Relaxed structures from a DFT study of one H2O molecule in amorphous SiO2

They can include metastable forms, forms that only their symmetry keeps from distorting, and reference structures, such as a clean host or a free molecule. Many lattices were held, and may come from another functional. Learned potentials proposed many of the starting structures, and made any amorphous part.

A cell of the film with one added H2O (2 H, 73 O and 36 Si atoms), relaxed in r2SCAN+rVV10:
111
Lattice="11.7281 0.0129 -0.0083 0.0129 11.4017 0.174 -0.0083 0.174 11.5722" pbc="T T T"
Si 3.389 1.833 0.226
Si 11.458 8.785 0.224
O 2.456 0.528 0.268
Si 2.342 10.316 0.258
O 3.631 5.283 0.403
Si 5.236 5.382 0.518
O 0.778 9.962 0.5
O 8.781 6.447 0.84
O 7.821 11.15 0.937
O 11.362 3.291 1.019
O 3.225 9.46 1.326
O 10.858 8.028 1.536
O 5.851 9.412 1.553
O 3.833 2.452 1.667
Si 9.359 7.498 1.931
Si 7.327 9.972 1.932
O 8.362 8.752 2.042
O 5.466 5.628 2.106
Si 4.463 9.836 2.291
Si 0.065 3.684 2.524
O 4.421 11.423 2.46
Si 4.5 1.511 2.807
O 1.603 3.284 2.771
O 11.645 5.288 2.88
O 6.071 1.789 3.08
O 8.696 1.387 3.316
O 9.473 6.69 3.333
O 7.165 10.681 3.383
O 10.813 2.875 3.476
Si 4.92 5.54 3.641
Si 7.236 0.81 3.686
O 3.855 4.338 3.811
O 4.436 9.281 3.799
O 1.581 10.841 3.762
Si 2.694 3.227 3.966
Si 10.807 6.067 4.028
H 2.125 0.074 4.063
O 3.51 1.803 4.068
Si 9.421 2.563 4.169
O 8.33 3.774 4.188
O 4.143 6.819 4.25
H 1.723 9.998 4.218
O 6.261 5.409 4.526
O 11.504 7.326 4.797
Si 4.107 8.25 4.984
O 10.503 4.998 5.224
O 7.044 0.804 5.284
O 1.82 3.349 5.317
Si 7.314 4.457 5.258
O 2.623 8.642 5.543
O 9.743 2.106 5.679
O 6.438 3.306 5.982
O 9.593 8.834 5.977
Si 10.916 7.92 6.202
O 5.095 8.341 6.267
O 8.181 5.275 6.363
Si 6.681 1.799 6.497
Si 9.776 5.284 6.663
Si 2.071 3.69 6.862
O 2.257 5.302 6.93
O 0.4 8.688 6.941
O 9.345 11.146 6.907
Si 9.382 1.302 7.032
Si 2.006 8.819 7.04
O 5.338 1.239 7.147
O 10.34 6.716 7.13
O 7.185 9.567 7.137
Si 8.803 9.662 7.127
O 3.405 2.987 7.385
O 7.919 1.791 7.542
Si 5.8 8.867 7.634
O 2.386 10.231 7.728
O 0.859 3.227 7.808
O 10.127 4.2 7.792
O 2.701 7.668 7.973
O 10.513 1.634 8.128
Si 4.38 2.013 8.187
Si 2.232 6.16 8.292
Si 11.121 3.1 8.438
O 4.862 9.906 8.474
O 9.295 9.14 8.586
O 6.129 7.636 8.66
O 0.709 6.244 8.828
O 3.554 0.807 8.884
Si 3.448 10.594 8.914
O 5.319 2.944 9.141
O 3.082 5.383 9.434
O 11.185 3.267 10.033
O 7.886 6.116 9.987
O 8.48 11.206 10.043
Si 6.815 7.342 10.104
Si 8.867 9.625 10.063
O 2.875 10.085 10.344
O 10.427 6.169 10.438
Si 0.259 6.416 10.364
O 7.605 8.709 10.559
O 7.317 2.039 10.706
Si 5.883 2.75 10.656
O 2.683 3.2 10.943
Si 2.621 4.821 10.901
O 0.556 7.909 10.883
O 10.132 9.489 11.037
Si 8.323 0.848 11.113
Si 9.024 5.744 11.076
O 4.853 1.632 11.231
O 1.139 5.367 11.233
O 5.762 6.836 11.235
Si 10.334 3.098 11.401
O 9.1 4.168 11.415
O 9.712 1.601 11.502
O 5.87 4.167 11.476

A cell of the film with one added H2O (2 H, 73 O and 36 Si atoms), relaxed in r2SCAN+rVV10:
111
Lattice="11.7281 0.0129 -0.0083 0.0129 11.4017 0.174 -0.0083 0.174 11.5722" pbc="T T T"
O 2.498 0.549 0.232
Si 3.433 1.86 0.189
Si 11.499 8.808 0.187
Si 2.401 10.332 0.214
O 3.683 5.308 0.363
Si 5.289 5.414 0.473
O 0.832 9.988 0.471
O 8.801 6.449 0.809
O 7.848 11.194 0.889
O 11.399 3.307 0.982
O 3.258 9.498 1.319
O 10.896 8.003 1.463
O 5.889 9.477 1.507
O 3.869 2.481 1.629
Si 9.393 7.515 1.882
Si 7.383 10.001 1.88
H 11.332 11.259 1.888
O 8.376 8.753 1.969
O 5.521 5.669 2.059
O 4.395 0.058 2.28
Si 4.513 9.876 2.269
O 10.627 10.869 2.421
H 10.052 0.211 2.518
Si 0.102 3.709 2.486
O 1.632 3.284 2.734
Si 4.538 1.552 2.78
O 11.681 5.306 2.848
O 6.124 1.803 3.007
O 8.745 1.417 3.29
O 9.511 6.72 3.292
O 7.24 10.703 3.34
O 10.839 2.893 3.43
Si 7.273 0.832 3.643
Si 4.949 5.591 3.586
O 3.86 4.412 3.735
O 4.502 9.327 3.774
Si 2.735 3.271 3.926
Si 10.84 6.093 3.991
O 3.594 1.884 4.054
Si 9.451 2.617 4.146
O 8.342 3.804 4.146
O 4.183 6.874 4.189
O 6.277 5.437 4.49
O 11.546 7.339 4.765
Si 4.145 8.293 4.949
O 7.071 0.84 5.236
Si 7.33 4.492 5.223
O 10.518 5.018 5.181
O 1.854 3.402 5.271
O 2.673 8.672 5.519
O 9.772 2.154 5.652
O 6.461 3.336 5.947
O 9.638 8.863 5.932
Si 10.959 7.946 6.162
O 5.151 8.362 6.223
O 8.204 5.306 6.325
Si 6.704 1.827 6.456
Si 9.8 5.316 6.624
Si 2.104 3.725 6.82
O 9.385 11.183 6.85
O 2.302 5.335 6.898
O 0.439 8.707 6.91
Si 9.409 1.335 6.998
Si 2.046 8.847 7
O 5.363 1.264 7.107
O 10.371 6.744 7.089
O 7.232 9.604 7.092
Si 8.849 9.695 7.077
O 3.426 3.005 7.352
O 7.942 1.814 7.501
Si 5.848 8.896 7.586
O 2.415 10.255 7.707
O 0.88 3.261 7.751
O 10.147 4.233 7.757
O 2.738 7.7 7.947
O 10.536 1.669 8.097
Si 4.408 2.036 8.15
Si 2.273 6.192 8.259
Si 11.151 3.137 8.394
O 4.907 9.935 8.424
O 9.345 9.179 8.536
O 6.182 7.67 8.614
O 0.749 6.264 8.798
O 3.594 0.828 8.857
Si 3.495 10.614 8.873
O 5.348 2.97 9.102
O 3.123 5.41 9.4
O 7.94 6.149 9.934
O 11.234 3.3 9.99
Si 8.921 9.656 10.016
O 8.531 11.237 9.998
Si 6.868 7.373 10.056
Si 0.309 6.452 10.335
O 2.946 10.098 10.313
O 10.476 6.212 10.423
O 7.662 8.739 10.514
Si 5.925 2.779 10.613
O 7.362 2.071 10.651
O 0.617 7.95 10.839
O 2.723 3.226 10.908
Si 2.666 4.849 10.866
Si 9.066 5.774 11.036
O 10.192 9.527 10.981
Si 8.365 0.878 11.064
O 4.899 1.66 11.198
O 1.187 5.401 11.206
O 5.813 6.865 11.185
Si 10.375 3.132 11.352
O 5.919 4.196 11.433
O 9.141 4.195 11.36
O 9.756 1.633 11.46

A cell of the film with one added H2O (2 H, 73 O and 36 Si atoms), relaxed in r2SCAN+rVV10:
111
Lattice="11.7281 0.0129 -0.0083 0.0129 11.4017 0.174 -0.0083 0.174 11.5722" pbc="T T T"
Si 3.457 1.836 0.245
Si 11.491 8.769 0.162
O 2.526 0.503 0.285
H 0.993 1.352 0.266
Si 2.414 10.271 0.272
H 11.424 0.526 0.392
O 3.653 5.28 0.39
O 0.052 1.407 0.503
Si 5.259 5.384 0.492
O 0.825 9.954 0.481
O 8.806 6.344 0.858
O 7.677 11.128 0.87
O 11.152 3.701 1.092
O 3.224 9.456 1.414
O 10.883 7.989 1.451
O 5.845 9.337 1.648
O 3.919 2.452 1.668
Si 9.391 7.45 1.889
Si 7.336 9.933 1.913
O 8.404 8.732 1.959
O 5.498 5.61 2.081
Si 4.48 9.832 2.372
O 4.437 11.428 2.467
Si 0.064 3.779 2.562
O 1.599 3.26 2.686
Si 4.552 1.515 2.835
O 6.13 1.756 3.084
O 0.061 5.331 3.071
O 9.546 6.716 3.328
O 8.757 1.378 3.359
O 7.255 10.655 3.366
O 10.85 2.907 3.51
Si 4.923 5.554 3.608
Si 7.297 0.78 3.694
O 3.807 4.398 3.758
Si 2.682 3.247 3.907
O 4.396 9.361 3.9
O 3.549 1.858 4.061
Si 10.836 6.104 4.114
Si 9.453 2.589 4.195
O 8.337 3.777 4.194
O 4.192 6.87 4.192
O 6.247 5.387 4.515
O 11.514 7.35 4.902
Si 4.096 8.247 5.022
O 1.774 3.377 5.239
O 7.057 0.757 5.285
Si 7.295 4.437 5.255
O 10.461 5.033 5.289
O 2.615 8.556 5.612
O 9.759 2.143 5.715
O 6.406 3.266 5.933
O 9.621 8.872 5.998
Si 10.905 7.925 6.296
O 5.112 8.312 6.29
O 8.129 5.241 6.397
Si 6.663 1.771 6.476
Si 9.72 5.294 6.726
Si 2.018 3.666 6.798
O 2.277 5.268 6.912
O 9.351 11.179 6.922
O 5.321 1.21 7.13
Si 9.368 1.335 7.059
O 0.398 8.65 7.062
Si 2.01 8.756 7.102
O 7.2 9.58 7.127
Si 8.814 9.693 7.136
O 10.256 6.738 7.197
O 3.321 2.889 7.297
O 7.889 1.805 7.533
Si 5.833 8.856 7.637
O 0.794 3.237 7.744
O 2.401 10.17 7.783
O 10.083 4.223 7.867
O 2.71 7.608 8.04
Si 4.33 1.988 8.133
O 10.47 1.657 8.184
Si 2.239 6.089 8.294
Si 11.1 3.121 8.481
O 4.903 9.898 8.481
O 9.31 9.153 8.586
O 6.188 7.641 8.665
O 0.708 6.158 8.815
O 3.545 0.78 8.88
Si 3.488 10.564 8.925
O 5.218 2.982 9.075
O 3.078 5.286 9.428
O 7.912 6.093 9.988
O 8.456 11.199 10.02
O 11.257 3.24 10.072
Si 6.867 7.329 10.108
Si 8.89 9.636 10.064
Si 0.267 6.403 10.346
O 2.977 10.051 10.384
O 7.252 2.022 10.537
O 10.437 6.205 10.458
Si 5.855 2.781 10.558
O 7.668 8.685 10.587
O 0.587 7.928 10.79
Si 2.621 4.804 10.921
O 2.64 3.175 11.024
O 10.191 9.579 11.012
Si 8.212 0.851 11.069
Si 9.052 5.66 11.063
O 4.867 1.64 11.173
O 5.786 6.845 11.225
O 9.118 4.077 11.261
O 1.164 5.402 11.251
O 5.866 4.173 11.41
Si 10.415 3.017 11.471
O 9.529 1.622 11.564

A cell of the film with one added H2O (2 H, 73 O and 36 Si atoms), relaxed in r2SCAN+rVV10:
111
Lattice="11.7281 0.0129 -0.0083 0.0129 11.4017 0.174 -0.0083 0.174 11.5722" pbc="T T T"
O 9.575 1.444 0.052
Si 11.508 8.764 0.202
O 2.567 0.459 0.33
Si 3.46 1.803 0.287
Si 2.441 10.242 0.308
O 3.639 5.237 0.393
Si 5.243 5.38 0.5
O 0.843 9.952 0.507
O 8.754 6.428 0.906
O 7.674 11.17 0.917
O 11.377 3.297 1.067
O 10.881 8.022 1.506
O 3.23 9.421 1.463
O 5.85 9.357 1.649
O 3.882 2.441 1.712
Si 9.378 7.513 1.93
Si 7.324 9.973 1.946
O 8.417 8.802 2.003
O 5.453 5.63 2.087
Si 4.491 9.823 2.403
O 4.425 11.417 2.519
Si 0.073 3.686 2.562
O 1.61 3.246 2.784
Si 4.539 1.509 2.869
O 11.676 5.293 2.925
O 6.117 1.777 3.085
O 8.736 1.372 3.378
O 9.518 6.758 3.356
O 7.21 10.672 3.405
O 10.827 2.887 3.536
Si 4.892 5.56 3.615
Si 7.269 0.799 3.715
O 3.809 4.383 3.804
O 4.455 9.339 3.928
Si 2.698 3.228 3.985
O 3.569 1.844 4.123
Si 10.831 6.095 4.052
Si 9.424 2.584 4.214
O 8.314 3.778 4.194
O 4.142 6.86 4.209
O 6.229 5.411 4.495
O 11.545 7.332 4.843
Si 4.113 8.236 5.045
Si 7.278 4.472 5.239
O 10.462 5.033 5.231
O 7.017 0.796 5.303
O 1.795 3.344 5.316
O 2.644 8.588 5.636
O 9.71 2.145 5.738
O 6.405 3.318 5.966
O 9.655 8.9 5.979
Si 10.937 7.936 6.234
O 8.113 5.348 6.321
O 5.128 8.258 6.313
Si 6.622 1.81 6.491
Si 9.701 5.339 6.646
Si 1.987 3.671 6.87
O 2.231 5.276 6.947
O 9.329 11.188 6.95
O 0.416 8.662 7.02
O 5.262 1.261 7.116
Si 9.317 1.343 7.087
O 10.291 6.751 7.138
Si 2.024 8.768 7.118
O 7.216 9.542 7.117
Si 8.83 9.685 7.134
O 3.257 2.903 7.454
O 7.835 1.8 7.562
Si 5.857 8.82 7.648
O 0.724 3.263 7.768
O 9.989 4.235 7.758
O 2.413 10.168 7.828
O 2.692 7.608 8.063
O 10.399 1.702 8.222
Si 4.319 1.986 8.2
Si 2.199 6.099 8.329
Si 11.002 3.187 8.444
O 4.923 9.865 8.491
O 9.318 9.152 8.589
O 6.22 7.608 8.677
O 3.589 0.746 8.95
O 0.673 6.18 8.866
Si 3.517 10.532 8.966
O 5.24 2.96 9.128
O 3.036 5.272 9.448
O 11.057 3.512 10.005
O 7.908 6.051 10.057
Si 6.876 7.307 10.133
Si 8.909 9.62 10.076
O 8.48 11.188 10.073
Si 0.255 6.386 10.409
O 3.011 10.004 10.424
O 7.298 2.042 10.578
Si 5.882 2.773 10.611
O 10.419 6.242 10.554
O 7.684 8.667 10.593
H 1.038 1.789 10.91
Si 2.599 4.762 10.935
O 0.628 7.89 10.886
O 0.136 1.445 10.975
O 2.637 3.125 11.025
O 10.218 9.534 11.008
Si 8.248 0.855 11.111
O 4.898 1.642 11.245
Si 9.042 5.687 11.166
O 5.763 6.842 11.229
O 1.136 5.34 11.283
Si 10.4 3.013 11.421
O 5.883 4.174 11.449
H 0.165 0.658 11.543
O 9.15 4.133 11.529

A cell of the film with one added H2O (2 H, 73 O and 36 Si atoms), relaxed in r2SCAN+rVV10:
111
Lattice="11.5768 0.2785 -0.1733 0.2785 11.6497 -0.3982 -0.1733 -0.3982 12.0152" pbc="T T T"
O 3.824 11.719 -0.436
O 2.858 7.284 -0.117
O 5.16 8.758 -0.075
Si 1.248 6.997 -0.012
Si 5.299 3.128 0.107
O 0.308 8.328 0.097
Si 11.184 0.381 0.259
Si 0.275 3.082 0.546
Si 3.837 8.283 0.728
O 11.454 1.866 0.819
O 2.922 9.639 0.814
O 10.822 10.882 0.799
O 4.274 4.158 0.853
O 1.79 3.338 1.045
O 9.394 8.549 0.961
Si 10.862 9.285 1.001
O 10.867 4.423 1.058
O 5.769 2.047 1.244
O 1.085 6.295 1.417
Si 3.082 3.755 1.892
O 7.093 7.48 1.998
Si 8.698 7.645 2.141
O 4.397 7.657 2.123
O 9.346 6.174 2.152
H 2.261 10.863 2.389
Si 10.439 5.045 2.472
O 11.331 9.117 2.551
Si 5.094 1.78 2.717
O 3.615 2.467 2.73
O 1.456 0.021 2.87
H 2.107 0.738 2.916
O 2.733 4.955 2.92
Si 1.483 5.992 2.941
Si 5.814 7.864 2.932
O 4.827 0.234 3.139
O 5.962 9.444 3.215
O 9.839 3.845 3.327
O 0.12 5.33 3.518
O 9.035 8.36 3.571
O 6.068 2.531 3.754
O 1.856 7.318 3.775
Si 10.395 9.188 3.884
Si 5.466 10.798 3.907
O 5.863 6.993 4.301
O 9.963 10.683 4.276
O 9.365 1.658 4.553
O 6.657 11.467 4.742
Si 9.461 3.262 4.754
O 4.29 10.393 4.936
O 11.29 8.486 5.029
Si 6.461 3.297 5.115
O 7.979 3.837 5.087
Si 1.298 7.881 5.196
O 5.481 4.562 5.333
Si 9.591 0.387 5.518
O 2.077 9.231 5.595
Si 5.623 6.147 5.669
O 10.53 3.688 5.916
O 1.563 6.682 6.238
Si 3.246 10.189 6.15
O 6.361 2.213 6.317
O 4.241 6.698 6.308
O 10.939 0.626 6.371
Si 6.766 0.654 6.454
O 8.356 0.38 6.593
O 6.829 6.28 6.754
O 2.438 0.016 6.916
Si 2.871 6.353 7.114
Si 10.265 3.919 7.517
O 2.863 4.799 7.47
O 9.027 4.926 7.521
O 3.813 9.535 7.535
O 5.947 0.123 7.74
Si 10.903 1.12 7.914
O 3.242 2.318 7.959
Si 7.846 5.898 7.963
O 9.947 2.43 8.11
Si 2.364 0.986 8.194
O 10.642 11.492 8.334
O 11.453 4.548 8.435
O 2.754 7.282 8.435
O 7.158 9.535 8.366
O 0.813 1.319 8.491
O 8.526 7.275 8.481
Si 3.282 3.782 8.642
Si 6.757 11.069 8.688
Si 3.585 8.605 8.853
O 4.726 4.185 9.221
O 7.138 5.087 9.174
O 5.037 8.09 9.33
Si 8.124 8.603 9.29
O 2.944 0.254 9.499
Si 9.567 11.165 9.489
O 7.829 0.156 9.591
O 9.398 9.542 9.674
O 2.201 3.866 9.834
O 5.629 11.16 9.836
Si 0.635 4.195 10.046
O 2.812 9.3 10.1
Si 5.925 4.714 10.161
O 7.293 8.142 10.614
Si 4.036 0.344 10.669
Si 5.753 7.663 10.713
O 0.56 5.635 10.815
O 4.365 1.885 10.97
O 0.022 3.003 10.969
O 5.57 6.076 10.95
O 9.848 0.234 11.191
O 6.24 3.599 11.318
O 1.06 10.761 11.373
Si 2.535 10.146 11.471

A cell of the film with one added H2O (2 H, 73 O and 36 Si atoms), relaxed in r2SCAN+rVV10:
111
Lattice="11.5768 0.2785 -0.1733 0.2785 11.6497 -0.3982 -0.1733 -0.3982 12.0152" pbc="T T T"
O 3.794 11.723 -0.442
O 2.833 7.262 -0.055
O 5.137 8.732 -0.08
Si 1.226 6.981 0.023
Si 5.295 3.142 0.083
O 0.29 8.317 0.122
Si 11.198 0.368 0.213
Si 0.323 3.055 0.582
O 11.569 1.806 0.829
O 4.286 4.181 0.835
Si 3.817 8.289 0.75
O 2.903 9.644 0.81
O 10.859 10.901 0.799
O 9.373 8.608 0.968
Si 10.858 9.302 1.02
O 1.82 3.346 1.091
O 10.841 4.306 1.112
O 5.788 2.064 1.212
O 1.009 6.248 1.43
Si 3.127 3.779 1.913
O 7.098 7.473 1.992
O 9.408 6.214 2.074
O 4.396 7.664 2.137
Si 8.701 7.658 2.127
Si 10.418 5.033 2.478
O 11.306 9.159 2.575
Si 5.154 1.809 2.708
O 3.703 2.535 2.771
O 2.753 4.991 2.918
Si 5.82 7.872 2.927
Si 1.456 5.963 2.95
O 4.901 0.267 3.137
O 5.96 9.452 3.199
O 9.69 3.945 3.384
O 0.121 5.248 3.533
O 9.027 8.34 3.577
O 6.181 2.551 3.712
O 1.792 7.297 3.77
Si 10.371 9.186 3.911
Si 5.489 10.813 3.897
O 5.885 7.008 4.299
O 9.915 10.673 4.325
O 9.452 1.661 4.517
O 6.713 11.42 4.742
Si 9.462 3.261 4.796
O 11.274 8.483 5.043
O 4.323 10.459 4.951
Si 6.451 3.274 5.125
Si 1.29 7.904 5.197
O 7.988 3.735 5.268
O 5.508 4.57 5.294
O 2.109 9.262 5.434
Si 9.574 0.406 5.524
Si 5.652 6.148 5.655
O 10.563 3.68 5.933
Si 3.232 10.186 6.113
O 6.199 2.175 6.288
O 1.6 6.728 6.254
O 4.272 6.676 6.31
O 10.92 0.614 6.396
Si 6.726 0.654 6.445
O 8.336 0.497 6.591
O 6.869 6.28 6.731
O 2.391 -0.005 6.912
Si 2.901 6.33 7.107
O 2.849 4.764 7.419
Si 10.293 3.932 7.531
O 9.091 4.979 7.535
O 3.776 9.485 7.483
O 5.93 0.11 7.74
Si 10.884 1.133 7.927
O 3.208 2.296 7.952
Si 7.872 5.912 7.955
O 0.757 9.004 7.995
H 11.652 9.949 8.004
O 9.945 2.448 8.131
Si 2.344 0.957 8.193
O 10.597 11.497 8.342
O 7.169 9.554 8.374
O 0.796 1.29 8.526
O 11.487 4.532 8.457
O 2.824 7.188 8.479
O 8.531 7.297 8.492
H 0.489 8.212 8.48
Si 3.281 3.768 8.607
Si 6.733 11.077 8.696
Si 3.563 8.59 8.826
O 4.744 4.164 9.145
O 7.156 5.08 9.145
O 5.048 8.147 9.305
Si 8.11 8.614 9.309
O 2.947 0.226 9.485
Si 9.521 11.193 9.513
O 7.795 0.186 9.609
O 9.383 9.567 9.702
O 2.235 3.889 9.832
O 5.619 11.166 9.852
Si 0.669 4.191 10.069
Si 5.919 4.711 10.108
O 2.833 9.264 10.105
O 7.274 8.143 10.622
Si 4.018 0.346 10.671
Si 5.724 7.67 10.688
O 0.561 5.64 10.819
O 5.537 6.077 10.876
O 4.338 1.892 10.962
O 0.073 3 11.008
O 9.834 0.276 11.195
O 6.228 3.603 11.272
O 1.048 10.716 11.317
Si 2.537 10.121 11.454

A cell of the film with one added H2O (2 H, 73 O and 36 Si atoms), relaxed in r2SCAN+rVV10:
111
Lattice="11.5768 0.2785 -0.1733 0.2785 11.6497 -0.3982 -0.1733 -0.3982 12.0152" pbc="T T T"
O 3.826 11.714 -0.44
O 2.836 7.265 -0.082
O 5.146 8.734 -0.09
Si 1.227 6.986 0.017
Si 5.294 3.14 0.112
O 0.292 8.319 0.129
Si 11.237 0.367 0.184
Si 0.348 3.051 0.634
Si 3.829 8.273 0.736
O 2.925 9.634 0.802
O 10.886 10.922 0.786
O 4.317 4.184 0.897
O 0.041 1.507 1.001
O 9.357 8.68 0.965
Si 10.862 9.327 1.01
O 1.869 3.355 1.059
O 5.786 2.037 1.215
O 10.876 4.259 1.227
O 1.04 6.25 1.429
Si 3.13 3.776 1.953
O 9.48 6.275 1.98
O 7.119 7.457 1.99
O 4.411 7.629 2.113
Si 8.72 7.684 2.105
Si 10.428 5.089 2.518
O 11.315 9.173 2.565
Si 5.167 1.8 2.717
O 3.72 2.532 2.807
Si 5.83 7.846 2.912
O 2.744 4.995 2.951
Si 1.471 5.999 2.956
O 4.903 0.259 3.151
O 5.958 9.43 3.168
O 9.57 4.155 3.479
O 0.111 5.362 3.575
O 9.043 8.343 3.57
O 6.218 2.538 3.7
O 1.834 7.357 3.748
O 0.803 2.621 3.886
Si 10.376 9.211 3.896
Si 5.489 10.78 3.884
H 1.099 1.714 4.041
O 5.882 6.994 4.292
O 9.913 10.706 4.282
O 9.504 1.709 4.442
H 0.905 3.078 4.734
Si 9.463 3.295 4.807
O 6.704 11.355 4.759
O 4.296 10.402 4.908
O 11.292 8.534 5.04
Si 6.441 3.241 5.134
Si 1.297 7.902 5.182
O 5.511 4.551 5.276
O 7.981 3.641 5.368
Si 9.585 0.455 5.46
Si 5.645 6.128 5.646
O 2.093 9.237 5.598
O 10.574 3.694 5.953
Si 3.275 10.187 6.138
O 1.574 6.685 6.204
O 10.93 0.648 6.34
O 6.1 2.127 6.259
O 4.255 6.652 6.293
Si 6.717 0.641 6.427
O 8.335 0.571 6.513
O 6.855 6.256 6.73
O 2.451 0.011 6.908
Si 2.873 6.341 7.089
O 2.818 4.793 7.472
O 3.862 9.53 7.512
Si 10.281 3.912 7.557
O 9.073 4.95 7.56
O 5.967 0.091 7.743
Si 10.888 1.1 7.897
O 3.196 2.323 7.958
Si 7.856 5.895 7.96
O 9.951 2.417 8.127
Si 2.358 0.968 8.198
O 10.606 11.45 8.272
O 2.774 7.284 8.4
O 7.163 9.538 8.405
O 0.801 1.261 8.502
O 11.47 4.509 8.487
O 8.514 7.281 8.489
Si 3.257 3.783 8.648
Si 6.765 11.075 8.709
Si 3.627 8.59 8.824
O 4.716 4.182 9.191
O 7.13 5.073 9.152
O 5.071 8.058 9.308
Si 8.125 8.598 9.32
O 2.965 0.242 9.491
Si 9.571 11.159 9.473
O 7.84 0.166 9.598
O 9.397 9.544 9.708
O 2.207 3.868 9.868
O 5.646 11.199 9.858
Si 0.641 4.183 10.105
Si 5.917 4.697 10.139
O 2.867 9.279 10.076
O 7.297 8.12 10.639
Si 4.036 0.362 10.679
Si 5.756 7.638 10.711
O 0.545 5.642 10.829
O 5.566 6.053 10.941
O 4.317 1.91 10.988
O 9.902 0.267 11.137
O 0.035 3.018 11.065
O 6.235 3.579 11.287
O 1.084 10.699 11.3
Si 2.571 10.115 11.446

A cell of the film with one added H2O (2 H, 73 O and 36 Si atoms), relaxed in r2SCAN+rVV10:
111
Lattice="11.5768 0.2785 -0.1733 0.2785 11.6497 -0.3982 -0.1733 -0.3982 12.0152" pbc="T T T"
O 3.822 11.723 -0.442
O 2.839 7.268 -0.073
O 5.148 8.738 -0.086
Si 1.229 6.992 0.009
Si 5.333 3.141 0.13
O 0.294 8.329 0.11
Si 11.204 0.372 0.201
Si 0.305 3.064 0.583
Si 3.825 8.291 0.738
O 11.534 1.819 0.824
O 4.248 4.16 0.796
O 2.913 9.646 0.798
O 10.884 10.914 0.81
O 9.374 8.639 0.966
Si 10.871 9.315 1.012
O 1.792 3.355 1.113
O 10.834 4.334 1.111
O 5.758 2.012 1.24
O 1.018 6.285 1.433
H 6.992 5.409 1.696
Si 3.121 3.785 1.906
O 7.107 7.469 1.991
O 6.745 4.556 2.083
O 9.416 6.244 2.069
O 4.404 7.668 2.126
Si 8.712 7.693 2.128
H 7.584 4.125 2.302
Si 10.44 5.069 2.478
O 11.315 9.145 2.568
Si 5.109 1.776 2.727
O 3.682 2.547 2.783
O 2.764 5.014 2.904
Si 1.478 5.994 2.945
Si 5.819 7.87 2.933
O 4.815 0.229 3.134
O 5.99 9.449 3.195
O 9.68 3.983 3.368
O 0.136 5.286 3.536
O 9.027 8.365 3.579
O 6.137 2.434 3.782
O 1.817 7.334 3.771
Si 10.379 9.208 3.901
Si 5.455 10.792 3.891
O 5.871 7.008 4.301
O 9.931 10.703 4.278
O 9.439 1.689 4.497
Si 9.442 3.287 4.784
O 6.636 11.446 4.755
O 4.282 10.353 4.914
O 11.273 8.508 5.045
Si 6.422 3.264 5.13
O 7.955 3.76 5.208
Si 1.281 7.889 5.202
O 5.462 4.551 5.287
Si 9.575 0.426 5.497
Si 5.617 6.128 5.645
O 2.064 9.232 5.613
O 10.54 3.703 5.92
Si 3.259 10.173 6.146
O 1.551 6.679 6.23
O 6.234 2.204 6.345
O 4.233 6.673 6.29
O 10.926 0.629 6.358
Si 6.717 0.665 6.451
O 8.328 0.479 6.551
O 6.828 6.25 6.729
O 2.463 0.005 6.914
Si 2.863 6.34 7.099
Si 10.276 3.921 7.527
O 2.834 4.789 7.465
O 9.048 4.936 7.531
O 3.841 9.516 7.523
O 5.936 0.101 7.745
Si 10.905 1.111 7.904
Si 7.842 5.891 7.947
O 3.231 2.319 7.956
O 9.961 2.427 8.109
Si 2.377 0.974 8.194
O 10.63 11.479 8.312
O 2.758 7.273 8.419
O 7.153 9.527 8.371
O 0.819 1.284 8.49
O 11.459 4.535 8.459
O 8.512 7.274 8.467
Si 3.274 3.781 8.638
Si 6.749 11.059 8.694
Si 3.605 8.585 8.838
O 4.718 4.202 9.199
O 7.134 5.081 9.154
O 5.049 8.049 9.319
Si 8.117 8.593 9.291
O 2.97 0.256 9.498
Si 9.558 11.156 9.47
O 7.826 0.152 9.578
O 9.392 9.536 9.675
O 2.206 3.866 9.844
O 5.636 11.145 9.851
Si 0.643 4.189 10.069
Si 5.926 4.697 10.144
O 2.839 9.285 10.083
O 7.294 8.127 10.619
Si 4.055 0.357 10.679
Si 5.754 7.639 10.713
O 0.553 5.633 10.829
O 4.4 1.888 10.978
O 0.044 3.001 11.01
O 5.592 6.052 10.963
O 9.849 0.236 11.168
O 6.262 3.575 11.276
O 1.072 10.739 11.324
Si 2.556 10.136 11.448
